Relaxed point defects in AlGeTe (P63mc)

Each is one defect in a periodic cell, named by the atoms that it adds and removes. Nearby atoms may have rearranged, and its site needn't be the most stable one. Unless it was free, the lattice is the bulk crystal's, which may come from another functional.

One Al vacancy (Al27Ge28Te28, charge +1), loosely relaxed in r2SCAN+rVV10:
83
Lattice="-8.1159 -7.0285 0 2.029 -10.5428 0 -2.029 -3.5143 23.6523" pbc="T T T"
Te -5.971 -15.183 1.644
Te -3.828 -11.634 1.742
Te -1.881 -8.177 1.729
Te -6.029 -8.067 1.759
Te 0.107 -4.569 1.772
Te -3.872 -4.543 1.756
Te 0.628 -11.346 2.723
Al -4.03 -14.024 2.846
Al -3.973 -6.998 2.846
Al -5.913 -10.38 2.873
Al 0.189 -6.993 2.859
Al -1.863 -10.463 3.072
Al -1.881 -3.399 3.081
Ge -6.342 -17.748 5.302
Ge -4.108 -14.107 5.313
Ge -4.092 -7.094 5.327
Ge -6.115 -10.59 5.365
Ge -0.015 -7.083 5.353
Ge -2.134 -10.568 5.509
Ge -2.076 -3.621 5.508
Ge -6.253 -5.962 5.944
Ge -6.132 -12.922 6.164
Ge -2.111 -12.944 6.206
Ge -8.176 -9.473 6.237
Ge -4.171 -9.374 6.237
Ge -0.109 -9.388 6.246
Ge -2.085 -5.961 6.191
Al -4.231 -16.525 8.46
Al -6.155 -12.94 8.631
Al -2.123 -12.943 8.649
Al -2.092 -5.958 8.645
Al -8.177 -9.428 8.693
Al -4.151 -9.401 8.702
Al -0.073 -9.431 8.703
Te -4.216 -4.808 9.75
Te -6.133 -15.288 9.885
Te -8.2 -11.792 9.905
Te -4.15 -11.763 9.915
Te -0.095 -11.794 9.931
Te -6.187 -8.212 9.937
Te -2.108 -8.262 9.962
Te -4.075 -16.387 13.695
Te -6.105 -12.874 13.691
Te -2.048 -12.877 13.698
Te -8.134 -9.36 13.694
Te -4.079 -9.362 13.699
Te -0.017 -9.358 13.7
Te -2.051 -5.84 13.694
Al -6.095 -17.561 14.96
Al -8.13 -14.041 14.956
Al -4.073 -14.048 14.96
Al -6.102 -10.535 14.96
Al -2.04 -10.535 14.96
Al -4.07 -7.017 14.96
Al -2.039 -3.502 14.962
Ge -6.095 -17.553 17.424
Ge -8.128 -14.034 17.42
Ge -4.065 -14.039 17.423
Ge -6.098 -10.53 17.422
Ge -2.032 -10.527 17.424
Ge -4.066 -7.011 17.423
Ge -2.033 -3.494 17.424
Ge -6.081 -15.217 18.231
Ge -2.014 -15.219 18.232
Ge -8.105 -11.707 18.25
Ge -4.046 -11.707 18.236
Ge 0.014 -11.706 18.247
Ge -6.075 -8.196 18.234
Ge -2.016 -8.194 18.236
Al -8.091 -18.722 20.714
Al -6.07 -15.203 20.699
Al -2.003 -15.211 20.694
Al -8.1 -11.694 20.716
Al -4.038 -11.704 20.702
Al -6.066 -8.183 20.697
Al -2.005 -8.172 20.704
Te -4.028 -16.379 21.94
Te -4.025 -9.356 21.945
Te -8.088 -16.376 21.962
Te -6.061 -12.871 21.961
Te -2 -12.876 21.959
Te -8.081 -9.35 21.96
Te -2.009 -5.837 21.972

One Al vacancy (Al27Ge28Te28, charge -1), relaxed in r2SCAN+rVV10:
83
Lattice="-8.1159 -7.0285 0 2.029 -10.5428 0 -2.029 -3.5143 23.6523" pbc="T T T"
Te -5.972 -15.182 1.69
Te -1.882 -8.189 1.722
Te -3.848 -11.648 1.774
Te -6.026 -8.093 1.775
Te -3.898 -4.567 1.811
Te 0.087 -4.589 1.794
Te 0.586 -11.378 2.748
Al -4.048 -14.029 2.911
Al -5.939 -10.397 2.919
Al -3.974 -7.037 2.892
Al 0.176 -7.01 2.905
Al -1.886 -10.462 3.101
Al -1.897 -3.418 3.129
Ge -6.337 -17.746 5.369
Ge -4.105 -14.097 5.372
Ge -6.093 -10.593 5.39
Ge -4.074 -7.105 5.359
Ge -0.016 -7.072 5.375
Ge -2.14 -10.548 5.526
Ge -2.07 -3.637 5.549
Ge -6.232 -5.961 5.995
Ge -6.139 -12.92 6.242
Ge -2.097 -12.927 6.257
Ge -8.161 -9.482 6.276
Ge -4.173 -9.374 6.329
Ge -0.115 -9.375 6.285
Ge -2.083 -5.973 6.281
Al -4.219 -16.518 8.506
Al -6.145 -12.916 8.691
Al -2.118 -12.929 8.692
Al -8.162 -9.413 8.727
Al -0.06 -9.42 8.736
Al -2.077 -5.957 8.714
Al -4.129 -9.394 8.771
Te -4.207 -4.793 9.812
Te -6.126 -15.279 9.937
Te -8.192 -11.766 9.981
Te -4.136 -11.76 10.006
Te -0.08 -11.781 9.976
Te -2.083 -8.259 10.05
Te -6.176 -8.201 10.002
Te -4.078 -16.389 13.635
Te -6.103 -12.877 13.633
Te -2.04 -12.879 13.635
Te -8.128 -9.361 13.636
Te -4.076 -9.367 13.649
Te -0.012 -9.359 13.641
Te -2.048 -5.842 13.635
Al -6.093 -17.565 14.912
Al -8.126 -14.043 14.908
Al -4.066 -14.049 14.903
Al -6.1 -10.54 14.914
Al -2.031 -10.538 14.911
Al -4.07 -7.018 14.905
Al -2.032 -3.503 14.911
Ge -6.098 -17.553 17.368
Ge -8.127 -14.035 17.365
Ge -4.068 -14.037 17.358
Ge -6.096 -10.526 17.371
Ge -2.035 -10.524 17.368
Ge -4.069 -7.011 17.359
Ge -2.033 -3.491 17.367
Ge -6.077 -15.218 18.196
Ge -2.017 -15.219 18.185
Ge -8.106 -11.705 18.21
Ge -4.045 -11.708 18.201
Ge 0.012 -11.704 18.213
Ge -6.077 -8.191 18.199
Ge -2.02 -8.188 18.201
Al -2.011 -15.209 20.639
Al -8.097 -18.715 20.674
Al -6.079 -15.202 20.653
Al -8.105 -11.689 20.671
Al -4.045 -11.704 20.659
Al -6.072 -8.182 20.656
Al -2.014 -8.169 20.659
Te -8.098 -16.366 21.923
Te -4.03 -16.376 21.903
Te -6.069 -12.869 21.921
Te -2.004 -12.88 21.918
Te -4.034 -9.355 21.91
Te -8.088 -9.347 21.929
Te -2.02 -5.829 21.93

One Al vacancy (Al27Ge28Te28, charge -3), loosely relaxed in r2SCAN+rVV10:
83
Lattice="-8.1159 -7.0285 0 2.029 -10.5428 0 -2.029 -3.5143 23.6523" pbc="T T T"
Te -6.08 -15.282 1.808
Te -4.053 -11.703 1.817
Te -1.997 -8.189 1.826
Te -4.049 -4.697 1.816
Te -0.001 -4.662 1.824
Te 0.081 -11.664 1.876
Te -6.135 -8.142 1.876
Al -4.135 -14.088 2.992
Al -1.965 -10.585 3.011
Al -6.077 -10.454 3.012
Al -4.096 -7.073 3.027
Al 0.096 -7.043 3.006
Al -2.052 -3.428 3.015
Ge -6.067 -17.6 5.067
Ge -4.042 -14.083 5.465
Ge -6.101 -10.554 5.48
Ge -2.026 -10.538 5.482
Ge 0.014 -7.053 5.478
Ge -4.05 -7.021 5.497
Ge -2.009 -3.524 5.482
Ge 0.061 -9.422 6.229
Ge -8.135 -9.296 6.247
Ge -6.167 -5.9 6.236
Ge -6.087 -12.888 6.291
Ge -2.046 -12.885 6.29
Ge -4.083 -9.369 6.3
Ge -2.023 -5.857 6.302
Al -4.06 -16.408 8.68
Al -6.091 -12.899 8.74
Al -2.037 -12.903 8.738
Al -8.123 -9.382 8.685
Al -4.068 -9.376 8.748
Al 0.003 -9.388 8.673
Al -2.026 -5.863 8.751
Te -6.097 -15.249 10.007
Te -8.119 -11.716 10.036
Te -4.07 -11.724 10.039
Te -0.011 -11.72 10.002
Te -6.115 -8.199 10.01
Te -2.03 -8.213 10.023
Te -4.069 -4.697 10.037
Te -4.077 -16.408 13.616
Te -6.093 -12.892 13.607
Te -2.036 -12.895 13.605
Te -8.13 -9.379 13.616
Te -4.074 -9.375 13.621
Te -0.013 -9.377 13.613
Te -2.037 -5.86 13.607
Al -6.098 -17.582 14.888
Al -8.116 -14.059 14.88
Al -4.056 -14.064 14.883
Al -6.095 -10.554 14.887
Al -2.034 -10.556 14.883
Al -4.063 -7.027 14.883
Al -2.035 -3.524 14.889
Ge -6.101 -17.562 17.345
Ge -8.122 -14.045 17.34
Ge -4.065 -14.047 17.343
Ge -6.1 -10.533 17.345
Ge -2.037 -10.536 17.341
Ge -4.069 -7.015 17.34
Ge -2.039 -3.504 17.35
Ge -6.077 -15.229 18.189
Ge -2.019 -15.229 18.198
Ge -8.107 -11.716 18.198
Ge -4.05 -11.714 18.19
Ge 0.009 -11.715 18.2
Ge -6.079 -8.198 18.185
Ge -2.017 -8.199 18.183
Al -6.096 -8.179 20.647
Al -2.009 -8.173 20.646
Al -8.113 -18.726 20.667
Al -6.088 -15.211 20.654
Al -2.023 -15.217 20.666
Al -8.116 -11.702 20.665
Al -4.057 -11.709 20.653
Te -8.105 -16.384 21.929
Te -4.05 -16.386 21.922
Te -6.08 -12.873 21.929
Te -2.021 -12.874 21.927
Te -8.105 -9.359 21.928
Te -4.044 -9.352 21.887
Te -2.019 -5.845 21.939

One Al vacancy (Al27Ge28Te28, charge -2, atomic moments summing to 0.5 μB), loosely relaxed in r2SCAN+rVV10:
83
Lattice="-8.1159 -7.0285 0 2.029 -10.5428 0 -2.029 -3.5143 23.6523" pbc="T T T"
Te -6.037 -15.283 1.766
Te -3.99 -11.703 1.775
Te -1.947 -8.2 1.789
Te -6.114 -8.128 1.825
Te -4.01 -4.675 1.794
Te 0.01 -4.634 1.817
Te 0.302 -11.541 2.278
Al -4.109 -14.081 2.944
Al -1.965 -10.562 3.03
Al -6.029 -10.437 2.953
Al -4.061 -7.085 2.959
Al 0.135 -7.041 2.951
Al -2.032 -3.441 3.047
Ge -6.166 -17.651 5.256
Ge -4.059 -14.089 5.413
Ge -6.091 -10.586 5.422
Ge -4.052 -7.068 5.43
Ge -0.006 -7.06 5.422
Ge -2.091 -10.55 5.483
Ge -2.048 -3.602 5.496
Ge -8.151 -9.405 6.226
Ge -0.033 -9.403 6.232
Ge -6.15 -5.91 6.162
Ge -6.107 -12.916 6.258
Ge -2.062 -12.908 6.275
Ge -4.127 -9.381 6.314
Ge -2.052 -5.921 6.315
Al -4.109 -16.447 8.626
Al -6.116 -12.915 8.705
Al -2.068 -12.924 8.717
Al -8.137 -9.391 8.675
Al -0.024 -9.41 8.679
Al -4.102 -9.39 8.757
Al -2.052 -5.915 8.752
Te -6.119 -15.269 9.967
Te -8.144 -11.731 9.997
Te -4.101 -11.749 10.017
Te -0.03 -11.747 9.976
Te -2.053 -8.253 10.035
Te -6.147 -8.205 10.005
Te -4.116 -4.734 9.975
Te -4.073 -16.386 13.626
Te -6.098 -12.873 13.627
Te -2.036 -12.872 13.629
Te -8.124 -9.36 13.63
Te -4.071 -9.361 13.633
Te -0.008 -9.36 13.627
Te -2.042 -5.843 13.628
Al -6.09 -17.562 14.903
Al -8.12 -14.045 14.898
Al -4.061 -14.046 14.897
Al -6.092 -10.534 14.905
Al -2.029 -10.531 14.902
Al -4.065 -7.016 14.897
Al -2.03 -3.502 14.901
Ge -6.095 -17.55 17.36
Ge -8.12 -14.032 17.355
Ge -4.061 -14.033 17.354
Ge -6.095 -10.521 17.363
Ge -2.032 -10.518 17.36
Ge -4.065 -7.005 17.353
Ge -2.032 -3.49 17.358
Ge -6.071 -15.214 18.196
Ge -2.013 -15.216 18.193
Ge -8.105 -11.702 18.206
Ge -4.044 -11.702 18.197
Ge 0.013 -11.702 18.206
Ge -6.075 -8.186 18.198
Ge -2.015 -8.181 18.198
Al -8.104 -18.715 20.671
Al -6.079 -15.199 20.657
Al -2.009 -15.203 20.655
Al -8.107 -11.687 20.671
Al -4.044 -11.701 20.658
Al -6.078 -8.174 20.659
Al -2.01 -8.161 20.659
Te -8.099 -16.37 21.923
Te -4.034 -16.371 21.912
Te -6.069 -12.863 21.925
Te -2.009 -12.87 21.928
Te -8.094 -9.344 21.929
Te -4.034 -9.349 21.903
Te -2.014 -5.827 21.942

One Ge vacancy (Al28Ge27Te28, charge -2), loosely relaxed in r2SCAN+rVV10:
83
Lattice="-8.1159 -7.0285 0 2.029 -10.5428 0 -2.029 -3.5143 23.6523" pbc="T T T"
Te -6.07 -15.224 1.734
Te -4.04 -11.717 1.698
Te 0.012 -11.726 1.735
Te -6.063 -8.206 1.734
Te -2.022 -8.21 1.744
Te -4.043 -4.678 1.747
Te 0.029 -4.696 1.747
Al -6.077 -17.573 2.987
Al -4.053 -14.042 2.997
Al -2.031 -10.557 2.996
Al -6.06 -10.549 2.994
Al -4.052 -7.025 3.002
Al 0.006 -7.037 3.004
Al -2.012 -3.518 3.003
Ge -6.077 -17.583 5.452
Ge -4.048 -14.065 5.459
Ge -6.07 -10.556 5.457
Ge -2.025 -10.559 5.459
Ge -4.046 -7.039 5.463
Ge 0.009 -7.043 5.465
Ge -2.013 -3.527 5.464
Ge -6.097 -12.886 6.304
Ge -2.037 -12.89 6.305
Ge -8.118 -9.371 6.3
Ge -4.067 -9.372 6.308
Ge -0.013 -9.379 6.3
Ge -6.098 -5.858 6.297
Ge -2.037 -5.858 6.308
Al -4.066 -16.409 8.757
Al -6.094 -12.897 8.762
Al -2.036 -12.901 8.764
Al -8.121 -9.379 8.76
Al -4.064 -9.381 8.767
Al -0.006 -9.387 8.76
Al -2.036 -5.868 8.767
Te -6.101 -15.238 10.031
Te -8.129 -11.718 10.033
Te -4.071 -11.726 10.033
Te -0.015 -11.726 10.037
Te -6.102 -8.204 10.032
Te -2.037 -8.211 10.033
Te -4.074 -4.698 10.038
Te -4.079 -9.363 13.674
Te -1.984 -5.9 13.736
Te -4.113 -16.356 13.771
Te -6.118 -12.922 13.778
Te -2.147 -12.913 13.77
Te 0.024 -9.356 13.778
Te -8.119 -9.269 13.76
Al -2.044 -3.508 14.888
Al -6.1 -10.547 14.968
Al -2.036 -10.531 14.965
Al -4.083 -7.011 14.954
Al -6.086 -17.504 15.195
Al -8.093 -14.084 15.175
Al -4.133 -14.078 15.205
Ge -2.04 -3.514 17.301
Ge -6.079 -10.579 17.405
Ge -2.013 -10.499 17.4
Ge -4.115 -7.008 17.392
Ge -8.024 -14.114 17.643
Ge -6.088 -17.433 17.666
Ge -4.17 -14.106 17.682
Ge -1.98 -15.204 18.188
Ge 0.019 -11.764 18.165
Ge -8.151 -11.695 18.184
Ge -3.989 -11.692 18.216
Ge -6.087 -8.266 18.202
Ge -2.073 -8.156 18.201
Al -6.082 -15.226 18.981
Al -8.14 -18.75 20.613
Al -1.984 -15.242 20.633
Al -8.11 -11.663 20.63
Al -6.044 -8.2 20.647
Al -2.047 -8.227 20.642
Al -4.074 -11.663 20.659
Te -7.9 -16.28 21.397
Te -4.213 -16.282 21.449
Te -6.093 -13.113 21.412
Te -2.024 -12.88 21.912
Te -8.106 -9.344 21.919
Te -2.001 -5.87 21.915
Te -4.043 -9.356 21.996

One Ge vacancy (Al28Ge27Te28, charge -1, atomic moments summing to 0.6 μB), loosely relaxed in r2SCAN+rVV10:
83
Lattice="-8.1159 -7.0285 0 2.029 -10.5428 0 -2.029 -3.5143 23.6523" pbc="T T T"
Te -6.07 -15.226 1.737
Te -4.044 -11.722 1.706
Te 0.011 -11.727 1.734
Te -6.066 -8.208 1.728
Te -2.022 -8.21 1.74
Te -4.046 -4.683 1.742
Te 0.024 -4.697 1.742
Al -6.077 -17.576 2.993
Al -4.052 -14.047 3.005
Al -2.032 -10.557 2.999
Al -6.065 -10.55 2.998
Al -4.054 -7.029 3.003
Al 0.004 -7.038 3.008
Al -2.016 -3.521 3.006
Ge -6.076 -17.585 5.457
Ge -4.047 -14.068 5.467
Ge -6.072 -10.556 5.46
Ge -2.023 -10.561 5.462
Ge -4.046 -7.041 5.465
Ge 0.011 -7.046 5.469
Ge -2.014 -3.529 5.468
Ge -6.097 -12.886 6.306
Ge -2.036 -12.89 6.31
Ge -8.119 -9.372 6.305
Ge -4.066 -9.373 6.309
Ge -0.012 -9.38 6.306
Ge -6.096 -5.861 6.302
Ge -2.036 -5.861 6.31
Al -4.064 -16.409 8.764
Al -6.092 -12.896 8.766
Al -2.033 -12.901 8.77
Al -8.119 -9.381 8.767
Al -4.063 -9.382 8.769
Al -0.004 -9.386 8.767
Al -2.035 -5.868 8.771
Te -6.099 -15.236 10.039
Te -8.127 -11.72 10.043
Te -4.07 -11.725 10.041
Te -0.013 -11.727 10.046
Te -6.099 -8.205 10.042
Te -2.038 -8.211 10.042
Te -4.071 -4.699 10.048
Te -4.088 -9.354 13.703
Te -4.11 -16.352 13.785
Te -6.123 -12.916 13.802
Te -2.148 -12.913 13.788
Te -8.124 -9.274 13.791
Te 0.017 -9.349 13.764
Te -1.983 -5.895 13.779
Al -2.052 -3.501 14.902
Al -6.102 -10.542 14.979
Al -2.033 -10.525 14.952
Al -4.088 -7.003 14.963
Al -6.097 -17.495 15.172
Al -8.093 -14.09 15.178
Al -4.136 -14.077 15.212
Ge -2.034 -3.509 17.328
Ge -6.07 -10.576 17.431
Ge -2.019 -10.512 17.388
Ge -4.104 -7.001 17.417
Ge -6.095 -17.397 17.639
Ge -8.003 -14.145 17.654
Ge -4.196 -14.116 17.693
Ge -8.138 -11.71 18.143
Ge 0.024 -11.742 18.148
Ge -1.994 -15.188 18.175
Ge -3.989 -11.696 18.221
Ge -6.102 -8.232 18.158
Ge -2.063 -8.159 18.171
Al -6.097 -15.231 19.07
Al -8.14 -18.753 20.592
Al -1.997 -15.236 20.63
Al -8.096 -11.693 20.609
Al -6.043 -8.189 20.623
Al -2.041 -8.236 20.618
Al -4.069 -11.679 20.661
Te -7.868 -16.269 21.347
Te -4.235 -16.27 21.424
Te -6.084 -13.126 21.417
Te -2.013 -12.874 21.901
Te -8.098 -9.358 21.853
Te -4.042 -9.355 21.949
Te -2.001 -5.875 21.862

One Te vacancy (Al28Ge28Te27, charge -2), loosely relaxed in r2SCAN+rVV10:
83
Lattice="-8.1159 -7.0285 0 2.029 -10.5428 0 -2.029 -3.5143 23.6523" pbc="T T T"
Te -6.037 -15.206 1.803
Te 0.017 -11.722 1.802
Te -6.033 -8.215 1.754
Te -2 -8.224 1.773
Te -4.028 -4.682 1.842
Te 0.031 -4.663 1.783
Te -3.982 -11.699 1.911
Al -6.042 -17.583 3.03
Al 0.002 -7.016 3.048
Al -6.072 -10.531 3.104
Al -4.029 -7.049 3.082
Al -1.994 -3.51 3.116
Al -4.037 -14.063 3.157
Al -1.942 -10.504 3.185
Ge -6.043 -17.576 5.461
Ge -4.024 -7.055 5.533
Ge 0.021 -7.04 5.482
Ge -4.044 -14.077 5.597
Ge -6.063 -10.557 5.555
Ge -1.992 -3.523 5.573
Ge -1.907 -10.499 5.656
Ge -6.121 -12.889 6.389
Ge -2.015 -12.872 6.389
Ge -4.045 -9.381 6.384
Ge -8.096 -9.34 6.371
Ge -6.073 -5.899 6.379
Ge -2.024 -5.873 6.374
Ge 0.143 -9.306 6.467
Al -4.599 -16.486 8.819
Al -6.509 -13.32 8.827
Al -4.054 -9.489 8.847
Al -8.162 -9.348 8.844
Al -2.22 -5.931 8.849
Al -7.244 -15.905 8.858
Al -2.041 -12.865 8.858
Te -4.289 -11.926 9.937
Te -1.927 -8.311 9.941
Te -8.305 -11.709 10.042
Te 0.021 -11.527 9.983
Te -4.333 -4.723 9.968
Te -6.069 -8.282 10.08
Te -2.052 -12.878 13.547
Te -4.093 -16.39 13.569
Te -6.113 -12.887 13.564
Te -8.138 -9.364 13.56
Te -4.07 -9.37 13.553
Te -0.002 -9.355 13.56
Te -2.054 -5.851 13.559
Al -6.101 -17.573 14.834
Al -8.136 -14.049 14.83
Al -4.067 -14.046 14.824
Al -6.097 -10.534 14.816
Al -2.032 -10.54 14.811
Al -4.073 -7.027 14.815
Al -2.045 -3.508 14.816
Ge -6.101 -17.561 17.291
Ge -8.134 -14.042 17.289
Ge -4.068 -14.043 17.285
Ge -6.097 -10.529 17.279
Ge -2.041 -10.529 17.276
Ge -4.074 -7.017 17.279
Ge -2.042 -3.499 17.278
Ge -6.081 -15.224 18.119
Ge -2.019 -15.227 18.12
Ge -8.108 -11.707 18.12
Ge -4.049 -11.71 18.124
Ge 0.003 -11.712 18.123
Ge -6.08 -8.198 18.125
Ge -2.026 -8.199 18.125
Al -8.108 -18.731 20.578
Al -6.08 -15.219 20.573
Al -2.023 -15.22 20.576
Al -8.109 -11.699 20.576
Al -4.049 -11.702 20.581
Al -6.08 -8.189 20.581
Al -2.023 -8.192 20.582
Te -8.098 -16.391 21.849
Te -4.046 -16.39 21.847
Te -6.074 -12.879 21.84
Te -2.01 -12.88 21.845
Te -8.103 -9.361 21.847
Te -2.014 -5.846 21.843
Te -4.045 -9.363 21.853

One Te vacancy (Al28Ge28Te27, charge -1, atomic moments summing to 0.4 μB), relaxed in r2SCAN+rVV10:
83
Lattice="-8.1159 -7.0285 0 2.029 -10.5428 0 -2.029 -3.5143 23.6523" pbc="T T T"
Te -6.055 -15.218 1.802
Te 0.001 -11.723 1.802
Te -6.051 -8.227 1.796
Te -2.033 -8.213 1.804
Te -4.038 -4.698 1.832
Te 0.023 -4.671 1.791
Te -3.996 -11.705 1.892
Al -6.067 -17.586 3.033
Al -0.007 -7.023 3.04
Al -4.04 -14.066 3.12
Al -6.076 -10.556 3.11
Al -4.061 -7.039 3.112
Al -2.011 -3.515 3.097
Al -1.964 -10.511 3.165
Ge -6.067 -17.591 5.47
Ge 0.002 -7.043 5.476
Ge -4.047 -14.069 5.568
Ge -6.069 -10.572 5.566
Ge -1.942 -10.511 5.633
Ge -4.056 -7.043 5.574
Ge -2.005 -3.527 5.553
Ge -6.127 -12.914 6.37
Ge -2.022 -12.873 6.381
Ge -8.107 -9.362 6.366
Ge -4.058 -9.382 6.387
Ge 0.099 -9.32 6.43
Ge -6.124 -5.872 6.377
Ge -2.033 -5.867 6.373
Al -4.506 -16.372 8.835
Al -6.353 -13.301 8.816
Al -2.008 -12.839 8.84
Al -4.044 -9.462 8.841
Al -8.107 -9.394 8.83
Al 0.708 -8.955 8.842
Al -2.164 -5.92 8.839
Te -4.235 -11.904 9.979
Te -8.214 -11.77 10.049
Te 0.088 -11.544 9.981
Te -1.891 -8.303 9.965
Te -4.255 -4.687 9.997
Te -6.072 -8.217 10.064
Te -2.046 -12.875 13.55
Te -4.091 -16.389 13.564
Te -6.107 -12.892 13.564
Te -8.136 -9.365 13.561
Te -4.07 -9.369 13.558
Te 0 -9.356 13.562
Te -2.052 -5.851 13.561
Al -6.099 -17.572 14.836
Al -8.133 -14.049 14.833
Al -4.062 -14.048 14.827
Al -6.098 -10.539 14.818
Al -2.03 -10.537 14.818
Al -4.073 -7.024 14.819
Al -2.043 -3.509 14.822
Ge -6.102 -17.559 17.293
Ge -8.134 -14.042 17.289
Ge -4.069 -14.041 17.286
Ge -6.1 -10.529 17.279
Ge -2.042 -10.527 17.279
Ge -4.075 -7.014 17.281
Ge -2.043 -3.5 17.281
Ge -6.081 -15.223 18.119
Ge -2.021 -15.226 18.122
Ge -8.11 -11.709 18.119
Ge -4.051 -11.708 18.121
Ge 0.002 -11.713 18.122
Ge -6.081 -8.199 18.123
Ge -2.028 -8.197 18.124
Al -8.112 -18.73 20.579
Al -6.083 -15.217 20.575
Al -2.027 -15.22 20.579
Al -8.113 -11.699 20.576
Al -4.056 -11.701 20.578
Al -6.085 -8.191 20.58
Al -2.026 -8.189 20.582
Te -4.051 -16.393 21.847
Te -6.08 -12.877 21.844
Te -2.018 -12.877 21.845
Te -2.017 -5.845 21.849
Te -8.102 -16.39 21.85
Te -8.108 -9.361 21.851
Te -4.049 -9.361 21.851

One interstitial Al atom (Al29Ge28Te28, charge +3), loosely relaxed in r2SCAN+rVV10:
85
Lattice="-8.1159 -7.0285 0 2.029 -10.5428 0 -2.029 -3.5143 23.6523" pbc="T T T"
Te -6.078 -15.234 1.744
Te -0.029 -11.752 1.71
Te -4.052 -11.684 1.73
Te -1.983 -8.221 1.73
Te -6.083 -8.217 1.753
Te -4.044 -4.697 1.762
Te 0.014 -4.69 1.786
Al -6.129 -17.6 2.935
Al -4.058 -14.026 2.946
Al -4.025 -7.062 2.947
Al -2.023 -10.55 3
Al -6.079 -10.544 3.015
Al 0.013 -7.04 3.006
Al -2.03 -3.519 3.007
Ge -6.142 -17.615 5.39
Ge -4.061 -14.021 5.401
Ge -4.012 -7.072 5.4
Ge -6.078 -10.565 5.489
Ge -2.025 -10.561 5.487
Ge 0.003 -7.045 5.477
Ge -2.02 -3.523 5.483
Ge -6.111 -5.868 6.005
Ge -6.103 -12.907 6.298
Ge -2.047 -12.905 6.29
Ge -8.118 -9.368 6.29
Ge -4.08 -9.368 6.297
Ge -0.009 -9.373 6.299
Ge -2.053 -5.858 6.277
Al -4.086 -16.421 8.391
Al -2.113 -12.803 8.746
Al -8.26 -9.43 8.742
Al -1.939 -5.962 8.731
Al -6.077 -12.768 8.751
Al -0.065 -9.482 8.757
Al -3.954 -9.38 8.757
Te -6.031 -15.267 9.895
Te -6.124 -8.135 9.882
Te -4.147 -4.76 9.862
Te -0.071 -11.766 10.101
Te -8.142 -11.725 10.086
Te -4.09 -11.674 10.114
Te -1.991 -8.219 10.11
Al -4.064 -16.416 11.455
Te -6.095 -12.875 13.61
Te -2.045 -12.893 13.607
Te -8.143 -9.364 13.606
Te -4.084 -9.357 13.604
Te -0.003 -9.36 13.608
Te -2.04 -5.859 13.605
Te -4.074 -16.394 14.083
Al -8.107 -14.05 14.902
Al -6.107 -10.523 14.9
Al -2.037 -10.538 14.877
Al -2.046 -3.528 14.903
Al -6.276 -17.676 15.008
Al -4.067 -13.843 15.008
Al -3.882 -7.128 15.005
Ge -2.04 -10.53 17.34
Ge -6.104 -17.566 17.442
Ge -8.137 -14.039 17.354
Ge -4.067 -14.04 17.443
Ge -6.102 -10.54 17.352
Ge -4.057 -7.026 17.441
Ge -2.033 -3.501 17.355
Ge -6.101 -15.217 18.194
Ge -2.003 -15.222 18.196
Ge -8.109 -11.713 18.179
Ge -4.048 -11.686 18.202
Ge -0.017 -11.726 18.204
Ge -6.076 -8.221 18.197
Ge -1.997 -8.216 18.208
Al -8.114 -11.706 20.638
Al -8.121 -18.736 20.667
Al -6.094 -15.218 20.655
Al -2.016 -15.224 20.656
Al -4.055 -11.688 20.664
Al -6.082 -8.205 20.657
Al -2.011 -8.201 20.669
Te -8.099 -16.399 21.924
Te -4.051 -16.398 21.88
Te -6.081 -12.873 21.892
Te -2.027 -12.883 21.905
Te -8.109 -9.373 21.898
Te -4.04 -9.354 21.921
Te -2.009 -5.854 21.901

One interstitial Al atom (Al29Ge28Te28, charge -1), loosely relaxed in r2SCAN+rVV10:
85
Lattice="-8.1159 -7.0285 0 2.029 -10.5428 0 -2.029 -3.5143 23.6523" pbc="T T T"
Te -4.042 -4.746 1.085
Te -4.079 -11.629 1.741
Te -0.038 -11.617 1.764
Te -6.066 -8.146 1.833
Te -2.012 -8.101 1.831
Te -5.953 -15.109 1.916
Te -0.107 -4.556 1.954
Al -3.569 -13.979 2.928
Al -4.053 -6.743 2.946
Al -2.54 -3.438 2.948
Al -6.099 -17.513 3.019
Al -2.08 -10.473 3.032
Al -6.096 -10.499 3.082
Al 0.037 -6.952 3.052
Al -4.097 -4.69 4.699
Ge -4.095 -7.293 5.443
Ge -6.119 -17.623 5.478
Ge -4.232 -14.052 5.475
Ge -6.036 -10.604 5.547
Ge -2.05 -10.646 5.502
Ge -0.075 -7.113 5.503
Ge -1.903 -3.535 5.479
Ge -0.054 -9.451 6.334
Ge -6.139 -5.925 6.325
Ge -2.112 -5.943 6.339
Ge -2.065 -12.976 6.353
Ge -6.266 -12.913 6.408
Ge -8.018 -9.384 6.389
Ge -4.042 -9.536 6.52
Al -6.135 -12.994 8.847
Al -2.088 -13.026 8.811
Al -8.126 -9.466 8.835
Al -0.055 -9.485 8.783
Al -6.091 -6.007 8.777
Al -2.103 -5.999 8.794
Al -4.07 -9.545 8.95
Te -6.125 -15.375 10.031
Te -0.057 -11.826 10.049
Te -8.196 -11.823 10.071
Te -6.114 -8.309 10.144
Te -2.037 -8.312 10.135
Te -4.108 -4.817 10.084
Te -4.102 -11.901 10.176
Te -4.06 -16.365 13.598
Te -2.018 -12.856 13.603
Te -6.082 -12.848 13.598
Te -8.112 -9.338 13.596
Te -4.056 -9.337 13.603
Te 0.014 -9.337 13.597
Te -2.031 -5.82 13.6
Al -8.104 -14.02 14.85
Al -6.073 -17.541 14.867
Al -4.045 -14.024 14.858
Al -6.078 -10.508 14.864
Al -2.011 -10.508 14.854
Al -4.051 -6.991 14.863
Al -2.011 -3.479 14.865
Ge -6.069 -17.521 17.317
Ge -8.1 -14.006 17.295
Ge -4.044 -14.005 17.307
Ge -6.075 -10.49 17.316
Ge -2.016 -10.491 17.301
Ge -4.046 -6.978 17.314
Ge -2.01 -3.463 17.311
Ge -6.055 -15.183 18.133
Ge -1.993 -15.185 18.134
Ge -8.081 -11.68 18.136
Ge -4.024 -11.674 18.132
Ge 0.03 -11.671 18.132
Ge -1.99 -8.157 18.129
Ge -6.052 -8.16 18.151
Al -8.097 -18.681 20.583
Al -6.061 -15.164 20.587
Al -1.988 -15.164 20.588
Al -8.093 -11.675 20.588
Al -4.016 -11.668 20.585
Al -6.053 -8.15 20.607
Al -1.974 -8.147 20.58
Te -4.018 -16.328 21.829
Te -8.102 -9.331 21.823
Te -3.987 -9.327 21.823
Te -8.068 -16.347 21.863
Te -6.046 -12.824 21.851
Te -1.986 -12.829 21.864
Te -1.994 -5.813 21.859
